Relaxed structures from a DFT study of an interstitial N2 molecule in amorphous In-Ga-Zn oxide (In:Ga:Zn = 2:1:2)

They can include metastable forms and reference structures, such as a clean host or a free molecule. Learned potentials proposed many of the starting structures, and made any amorphous part.

A periodic cell (Ga14In28N2O91Zn28), relaxed in r2SCAN:
163
Lattice="12.7228 0 0 0 12.7228 0 0 0 12.7228" pbc="T T T"
Zn 5.861 5.694 0.037
O 4.968 9.191 0.143
Zn 8.951 0.879 0.296
Zn 1.044 6.802 0.294
Ga 4.768 11.175 0.285
O 5.271 0.625 0.418
In 8.053 3.701 0.404
Ga 1.947 12.615 0.42
O 3.308 3.846 0.502
O 12.606 2.364 0.569
In 8.522 7.008 0.633
O 7.791 9.122 0.568
Ga 1.665 2.826 0.663
Zn 1.437 9.67 0.71
O 2.984 11.124 0.743
O 6.045 3.935 0.873
O 7.981 12.011 0.873
N 11.379 4.589 0.99
Ga 11.428 12.286 1.114
O 12.482 8.165 1.172
N 12.155 5.308 1.28
O 10.572 10.587 1.311
O 2.582 1.343 1.358
In 4.66 2.446 1.379
O 0.492 12.061 1.443
O 8.892 5.163 1.547
O 6.432 6.796 1.538
Ga 8.699 10.485 1.463
O 7.902 1.977 1.747
O 2.361 6.804 1.733
Zn 3.075 5.082 2.017
In 5.901 8.816 2.005
In 6.544 0.203 2.142
O 10.448 0.796 2.073
O 5.454 11.019 2.058
Zn 11.691 2.355 2.265
O 1.531 3.863 2.34
O 9.663 7.66 2.387
Ga 11.503 7.86 2.685
O 1.78 9.596 2.722
Zn 3.58 10.752 2.904
Zn 1.194 0.046 3.123
Ga 2.591 7.962 3.095
O 5.125 1.567 3.24
O 8.695 10.321 3.31
O 4.335 5.007 3.442
In 9.774 5.444 3.371
O 4.233 8.774 3.424
In 9.021 1.862 3.534
O 10.522 3.444 3.481
In 6.233 5.913 3.482
O 11.656 6.295 3.623
O 0.259 1.702 3.704
O 6.82 8.091 3.794
Zn 10.588 10.856 3.774
O 7.549 0.326 3.99
Ga 1.345 3.19 3.991
Zn 8.705 8.377 3.958
O 11.68 9.16 3.983
O 12.251 11.84 4.005
O 2.798 12.125 4.021
Zn 0.666 10.257 4.15
O 7.987 5.361 4.392
Zn 3.616 1.124 4.515
O 2.075 7.129 4.706
Zn 6.271 1.635 4.976
Zn 0.239 6.144 4.993
Zn 3.461 5.617 5.057
O 5.881 10.652 5.147
In 7.843 11.314 5.08
O 2.569 2.6 5.217
O 0.373 4.241 5.197
In 12.018 0.7 5.337
O 10.133 1.438 5.254
Zn 11.226 3.43 5.401
In 5.509 8.564 5.369
O 7.743 2.709 5.498
O 5.267 6.422 5.48
O 9.454 7.729 5.582
O 9.81 10.74 5.647
O 4.926 0.751 6.043
In 11.136 8.857 6.032
Zn 8.284 4.488 6.114
O 0.797 10.052 6.083
In 4.33 11.366 6.322
O 12.586 7.364 6.476
In 1.866 8.339 6.494
O 10.155 4.493 6.569
O 3.825 9.171 6.629
Zn 8.833 1.65 6.723
O 2.731 5.204 6.826
O 12.346 2.26 6.932
O 8.059 12.51 6.893
In 1.444 3.446 6.991
Zn 8.284 7.35 6.995
O 11.821 12.377 7.085
In 5.549 5.346 7.231
O 6.713 8.566 7.202
O 2.84 12.344 7.292
O 7.578 5.642 7.63
In 0.989 11.565 7.604
O 5.22 3.396 7.692
In 9.945 11.482 7.652
In 4.177 1.449 7.927
O 10.746 9.572 7.927
O 5.365 11.039 8.234
O 9.888 1.939 8.339
O 0.065 4.754 8.344
Zn 12.638 6.679 8.279
Ga 6.899 12.097 8.312
Ga 11.71 1.165 8.497
In 10.751 3.918 8.456
Ga 2.893 6.056 8.476
O 4.601 6.676 8.489
O 1.767 7.548 8.486
O 2.428 2.434 8.557
In 4.96 8.753 8.564
O 6.218 0.977 8.881
Zn 7.712 9.17 8.914
O 8.998 7.672 9.02
O 8.23 11.011 9.047
O 0.62 0.443 9.113
Zn 6.419 3.035 9.129
O 0.547 10.391 9.203
O 10.738 12.407 9.434
O 8.123 3.691 9.516
Ga 10.461 8.758 9.511
In 8.266 5.761 9.815
O 3.78 0.463 9.936
O 2.522 5.034 9.886
O 11.98 7.711 9.873
Zn 4.078 11.278 9.868
O 11.86 2.638 9.986
O 10.338 5.301 9.959
O 3.511 9.43 9.979
Ga 2.052 1.225 10.097
O 6.391 8.541 10.131
Zn 8.927 2.077 10.194
In 1.404 8.898 10.241
In 0.72 4.072 10.268
In 12.438 11.76 10.637
Zn 9.275 11.795 10.664
O 5.401 2.853 10.827
O 10.152 9.984 10.872
O 8.04 0.548 11.049
In 5.844 0.777 11.068
Ga 11.336 6.342 11.054
In 3.854 4.156 11.187
O 1.959 2.732 11.335
O 5.553 11.347 11.334
O 1.456 0.006 11.44
O 0.204 5.642 11.606
O 4.458 6.125 11.631
Zn 3.955 7.955 11.729
Zn 6.574 9.537 11.694
Zn 11.406 2.042 11.822
O 7.692 5.694 11.83
O 0.214 10.123 11.913
O 11.054 0.028 12.081
O 9.507 2.579 12.085
O 10.259 7.352 12.134
O 2.049 8.192 12.069
In 11.19 9.199 12.541

A periodic cell (Ga14In28N2O91Zn28), relaxed in HSE06:
163
Lattice="12.7228 0 0 0 12.7228 0 0 0 12.7228" pbc="T T T"
Zn 5.936 5.63 0.043
O 4.912 9.15 0.203
Zn 8.96 0.858 0.29
Zn 0.984 6.844 0.286
Ga 4.741 11.171 0.301
O 5.287 0.626 0.428
In 8.1 3.67 0.445
Ga 1.93 12.617 0.412
O 3.332 3.788 0.535
O 12.614 2.372 0.583
In 8.521 7.021 0.616
O 7.75 9.119 0.583
Ga 1.671 2.815 0.698
Zn 1.378 9.726 0.731
O 2.967 11.133 0.754
O 6.101 3.881 0.878
O 7.985 12.004 0.887
N 11.408 4.6 0.985
Ga 11.419 12.257 1.097
O 12.458 8.174 1.179
N 12.188 5.301 1.28
O 10.554 10.565 1.277
O 2.559 1.32 1.379
In 4.695 2.428 1.385
O 0.48 12.042 1.432
O 8.929 5.178 1.503
Ga 8.69 10.47 1.463
O 6.438 6.792 1.551
O 2.49 6.869 1.61
O 7.936 1.956 1.764
Zn 3.088 5.094 1.995
In 5.921 8.821 2.027
In 6.557 0.19 2.144
O 10.46 0.757 2.083
O 5.456 11.019 2.051
Zn 11.684 2.316 2.272
O 1.545 3.888 2.35
O 9.642 7.669 2.378
Ga 11.47 7.879 2.686
O 1.767 9.578 2.728
Zn 3.576 10.752 2.914
Zn 1.191 0.055 3.103
Ga 2.614 7.963 3.067
O 5.141 1.561 3.238
In 9.77 5.429 3.335
O 8.699 10.325 3.311
O 4.337 5.061 3.43
O 4.239 8.786 3.416
In 9.028 1.843 3.548
O 10.504 3.437 3.46
In 6.232 5.935 3.495
O 11.627 6.308 3.611
O 0.263 1.708 3.713
O 6.807 8.092 3.811
Zn 10.591 10.869 3.796
O 7.554 0.317 3.988
Ga 1.344 3.195 3.99
Zn 8.696 8.379 3.955
O 11.666 9.164 3.996
O 12.266 11.843 4.016
O 2.79 12.135 4.005
Zn 0.667 10.254 4.172
O 7.992 5.351 4.353
Zn 3.621 1.117 4.518
O 2.073 7.127 4.663
Zn 6.283 1.628 4.979
Zn 0.223 6.145 4.974
Zn 3.472 5.634 5.066
In 7.848 11.322 5.086
O 10.173 1.448 5.244
O 2.567 2.605 5.207
O 0.37 4.243 5.188
O 5.9 10.654 5.17
In 12.044 0.694 5.346
Zn 11.226 3.423 5.379
In 5.515 8.567 5.387
O 7.769 2.699 5.482
O 5.28 6.416 5.497
O 9.426 7.735 5.59
O 9.801 10.747 5.648
In 11.111 8.826 6.023
O 4.922 0.76 6.053
Zn 8.302 4.494 6.086
O 0.855 10.052 6.094
In 4.358 11.362 6.353
O 12.594 7.376 6.453
In 1.885 8.328 6.475
O 10.168 4.474 6.565
O 3.835 9.161 6.599
Zn 8.873 1.661 6.719
O 2.714 5.21 6.823
O 12.365 2.255 6.931
O 8.093 12.531 6.886
In 1.448 3.449 6.979
Zn 8.268 7.36 7.02
O 11.852 12.372 7.083
O 6.685 8.551 7.215
In 5.564 5.362 7.253
O 2.859 12.318 7.314
O 7.587 5.625 7.619
In 1.009 11.543 7.627
In 9.975 11.479 7.643
O 5.213 3.419 7.707
In 4.181 1.472 7.924
O 10.717 9.554 7.897
O 5.419 11.067 8.21
O 9.914 1.966 8.348
O 0.084 4.763 8.346
Zn 12.646 6.693 8.262
Ga 6.933 12.129 8.298
In 10.798 3.918 8.436
Ga 11.729 1.168 8.495
O 2.423 2.439 8.534
Ga 2.888 6.039 8.48
O 4.589 6.669 8.493
O 1.773 7.54 8.466
In 4.923 8.746 8.578
O 6.225 0.981 8.897
Zn 7.685 9.191 8.911
O 8.973 7.675 9.027
O 8.253 11.022 9.015
O 0.63 0.44 9.114
Zn 6.384 3.037 9.164
O 0.47 10.384 9.206
O 10.748 12.415 9.42
Ga 10.449 8.756 9.49
O 8.083 3.694 9.553
O 3.405 9.605 9.72
In 8.282 5.747 9.804
O 11.951 7.699 9.843
Zn 4.082 11.363 9.781
O 3.788 0.531 9.928
O 2.536 5.028 9.901
O 10.338 5.286 9.931
O 11.892 2.648 9.989
Ga 2.048 1.246 10.089
O 6.358 8.569 10.104
Zn 8.925 2.095 10.201
In 1.468 8.946 10.191
In 0.725 4.093 10.272
Zn 9.276 11.793 10.634
In 12.438 11.773 10.634
O 5.382 2.831 10.858
O 10.137 9.971 10.852
Ga 11.319 6.346 11.024
O 8.04 0.547 11.051
In 5.851 0.766 11.08
In 3.826 4.101 11.21
O 1.954 2.747 11.339
O 1.456 0.022 11.432
O 5.499 11.341 11.353
O 0.18 5.65 11.596
O 4.435 6.024 11.75
Zn 6.46 9.487 11.7
Zn 11.425 2.045 11.824
O 7.71 5.736 11.81
O 0.188 10.154 11.921
O 1.992 8.231 12.037
O 11.057 0.032 12.075
O 9.518 2.57 12.094
O 10.269 7.353 12.132
Zn 3.808 7.703 12.247
In 11.185 9.2 12.506
